Relaxed structures: Fm-3m LaS(100) on Im-3m Na(100)

1 cell of LaS(100) on 1 of Na(100), with [01-1] along [001]; the film is strained by +0.9% and +0.9% in the plane and −0.1% along its normal. The learned potential PET-MAD placed the film on the substrate, for up to three pairs of terminations. DFT then relaxed up to 6 Å on each side of the interface, with the rest of the substrate held and the rest of the film rigid, and the same atoms of each slab alone.

The interface (4 La, 6 Na and 4 S atoms), relaxed in r2SCAN+rVV10:
14
Lattice="4.1834 0 0 0 4.1834 0 0 0 35.84" pbc="T T F"
Na 2.096 2.096 7.033
Na 0.002 0.002 9.188
Na 2.094 2.092 11.257
Na 0.015 4.17 13.348
Na 2.12 2.061 15.486
Na 0.036 4.142 17.392
S 0.046 4.127 20.128
La 2.138 2.035 20.195
S 2.14 2.032 23.037
La 0.049 4.124 23.075
La 2.142 2.031 25.972
S 0.047 4.122 25.965
La 0.046 4.122 28.76
S 2.14 2.03 29.008

The slab of Im-3m Na(100) alone (6 Na atoms), relaxed in r2SCAN+rVV10:
6
Lattice="4.1834 0 0 0 4.1834 0 0 0 24" pbc="T T F"
Na 2.096 2.096 6.733
Na 0.002 0.002 8.889
Na 2.094 2.092 10.958
Na 0.003 0.002 13.154
Na 2.095 2.096 15.32
Na 0.005 0.005 17.459

The strained slab of Fm-3m LaS(100) alone (4 La and 4 S atoms), relaxed in r2SCAN+rVV10:
8
Lattice="4.1834 0 0 0 4.1834 0 0 0 22.4" pbc="T T F"
S 0.049 4.118 6.713
La 2.141 2.027 6.972
La 0.05 4.117 9.748
S 2.142 2.025 9.757
S 0.048 4.115 12.65
La 2.144 2.024 12.656
La 0.048 4.115 15.444
S 2.141 2.023 15.693
